Computed properties of SrY2Se2S2 (P2)

SrY2Se2S2 was built from SrY2Te4 (P2/m; itself a constructed crystal) by replacing Te by Se, then making a 2 + 2 superlattice of Se and S (010) planes (on the ordered crystal's own axes).

Method
We optimised the atoms and lattice with plane-wave HSE06 in VASP, keeping the symmetry. For comparison we relaxed it with r2SCAN (VASP) and the machine-learned potential PET-MAD-S 1.6+D3(BJ).

Computing times, on virtual CPUs of a shared Intel Xeon server
Method | k-points | One run
HSE06 (VASP) | 2×2×2 | 7.4 min on 16 CPUs
r2SCAN (VASP) | 4×4×3 | 3.3 min on 6 CPUs
MS2 (VASP) | 4×4×3 | 18 min on 2 CPUs
r2SCANh (VASP) | 2×2×2 | 3.9 min on 16 CPUs
PET-MAD-S 1.6+D3(BJ) | n/a | under 1 s on 1 CPU
One run is the wall time to compute the 14-atom cell from scratch, at fixed geometry with those k-points, plus any analysis of its bands, orbitals and charges, which differs between methods. Semilocal runs correct the energies, forces and stresses of HSE06 (VASP) for a coarse k-mesh, and a single run's time leaves them out.

The formation energy's elemental references include the S8 molecule. The HSE06 k-mesh is coarse, which can put its gap about 0.1 eV off.

Structure
{"space_group": "P2 (No. 3)", "abc_angstrom": [6.91, 8.208, 7.42], "angles": [90, 107.57, 90], "sites": [["Sr", "1a", 0, 0.0062, 0], ["Sr", "1a", 0, 0.4937, 0], ["Y", "1b", 0, 0.2438, 0.5], ["Y", "1b", 0, 0.7568, 0.5], ["Y", "1d", 0.5, 0.0071, 0.5], ["Y", "1d", 0.5, 0.4923, 0.5], ["S", "2e", 0.2306, 0.001, 0.7055], ["Se", "2e", 0.2404, 0.4992, 0.7226], ["S", "2e", 0.2592, 0.2487, 0.282], ["Se", "2e", 0.2652, 0.751, 0.2685]]}

Properties
Method | Band gap (eV) | Formation energy (eV/atom) | Volume per atom (Å³) | Bulk modulus (GPa)
HSE06 | 2.24 | −2.260 | 28.66 | n/a
r2SCAN | 1.75 | −2.340 | 28.77 | n/a
PET-MAD-S 1.6+D3(BJ) | n/a | −2.394 | 28.20 | 46

In HSE06 the gap is direct in this ordered cell; the valence edge is mainly Se p and S p; the conduction edge is mainly Y d.

Stability
At 0 K, PET-MAD-S 1.6+D3(BJ) finds no imaginary vibration in a supercell of 28 atoms.